Relaxed crystal structures

Li4AgCrCl8 (Cmmm), relaxed in r2SCAN+U:
{"group": "Cmmm", "cell": {"a": 7.226, "b": 10.198, "c": 7.518}, "sites": [["Li", "8m", 0.25, 0.25, 0.2328], ["Ag", "2a", 0, 0, 0], ["Cr", "2d", 0, 0, 0.5], ["Cl", "4i", 0, 0.2658, 0], ["Cl", "4j", 0, 0.2317, 0.5], ["Cl", "8o", 0.2361, 0, 0.2823]]}

Cs2AgCrCl6 (R-3m), relaxed in r2SCAN+U:
{"group": "R-3m", "cell": {"a": 7.301, "c": 36.464}, "sites": [["Cs", "6c", 0, 0, 0.1249], ["Cs", "6c", 0, 0, 0.2898], ["Ag", "6c", 0, 0, 0.4093], ["Cr", "3a", 0, 0, 0], ["Cr", "3b", 0, 0, 0.5], ["Cl", "18h", 0.1543, -0.1543, 0.4625], ["Cl", "18h", 0.1797, -0.1797, 0.6289]]}

Cs2NaCrCl6 (Fm-3m), relaxed in r2SCAN+U:
{"group": "Fm-3m", "cell": {"a": 10.323}, "sites": [["Cs", "8c", 0.25, 0.25, 0.25], ["Na", "4b", 0.5, 0.5, 0.5], ["Cr", "4a", 0, 0, 0], ["Cl", "24e", 0.2301, 0, 0]]}

Cs2CuCrCl6 (Fm-3m), relaxed in r2SCAN+U:
{"group": "Fm-3m", "cell": {"a": 9.971}, "sites": [["Cs", "8c", 0.25, 0.25, 0.25], ["Cu", "4b", 0.5, 0.5, 0.5], ["Cr", "4a", 0, 0, 0], ["Cl", "24e", 0.243, 0, 0]]}

Cs2InCrCl6 (Fm-3m), relaxed in r2SCAN+U:
{"group": "Fm-3m", "cell": {"a": 10.647}, "sites": [["Cs", "8c", 0.25, 0.25, 0.25], ["In", "4b", 0.5, 0.5, 0.5], ["Cr", "4a", 0, 0, 0], ["Cl", "24e", 0.2241, 0, 0]]}

Cs2CrI2Cl4 (I4/mmm), relaxed in r2SCAN+U:
{"group": "I4/mmm", "cell": {"a": 8.034, "c": 9.304}, "sites": [["Cs", "4d", 0, 0.5, 0.25], ["Cr", "2a", 0, 0, 0], ["Cl", "8h", 0.2066, 0.2066, 0], ["I", "4e", 0, 0, 0.297]]}

Rb2GaCrCl6 (Fm-3m), relaxed in r2SCAN+U:
{"group": "Fm-3m", "cell": {"a": 10.288}, "sites": [["Rb", "8c", 0.25, 0.25, 0.25], ["Ga", "4b", 0.5, 0.5, 0.5], ["Cr", "4a", 0, 0, 0], ["Cl", "24e", 0.2312, 0, 0]]}

Cs2InCrCl6 (Cmmm), relaxed in r2SCAN+U:
{"group": "Cmmm", "cell": {"a": 10.469, "b": 10.692, "c": 10.743}, "sites": [["Cs", "8m", 0.25, 0.25, 0.2444], ["In", "2a", 0, 0, 0], ["In", "2c", 0.5, 0, 0.5], ["Cr", "2b", 0.5, 0, 0], ["Cr", "2d", 0, 0, 0.5], ["Cl", "4g", 0.2751, 0, 0], ["Cl", "4h", 0.2408, 0, 0.5], ["Cl", "4i", 0, 0.2772, 0], ["Cl", "4j", 0, 0.2637, 0.5], ["Cl", "4k", 0, 0, 0.2808], ["Cl", "4l", 0, 0.5, 0.2688]]}

Al2CrI2Cl8 (C2/m), relaxed in r2SCAN+U:
{"group": "C2/m", "cell": {"a": 13.508, "b": 9.685, "c": 7.544, "beta": 116.11}, "sites": [["Al", "4i", 0.261, 0, 0.2627], ["Cr", "2a", 0, 0, 0], ["I", "4i", 0.0982, 0, 0.6648], ["Cl", "4i", 0.3287, 0, 0.0573], ["Cl", "4i", 0.3723, 0, 0.5606], ["Cl", "8j", 0.138, 0.1686, 0.1828]]}

K2InCrCl6 (R-3m), relaxed in r2SCAN+U:
{"group": "R-3m", "cell": {"a": 7.071, "c": 20.781}, "sites": [["K", "6c", 0, 0, 0.217], ["In", "3a", 0, 0, 0], ["Cr", "3b", 0, 0, 0.5], ["Cl", "18h", 0.158, 0.842, 0.5661]]}

Cs2AuCrCl6 (I4/mmm), relaxed in r2SCAN+U:
{"group": "I4/mmm", "cell": {"a": 7.64, "c": 9.643}, "sites": [["Cs", "4d", 0, 0.5, 0.25], ["Cr", "2a", 0, 0, 0], ["Au", "2b", 0, 0, 0.5], ["Cl", "8h", 0.2179, 0.2179, 0], ["Cl", "4e", 0, 0, 0.2547]]}

Na3CrCl6 (P-31c), relaxed in r2SCAN+U:
{"group": "P-31c", "cell": {"a": 6.802, "c": 12.048}, "sites": [["Cr", "2c", "1/3", "2/3", 0.25], ["Na", "2a", 0, 0, 0.25], ["Na", "4f", "1/3", "2/3", 0.5413], ["Cl", "12i", 0.0565, 0.3792, 0.1342]]}
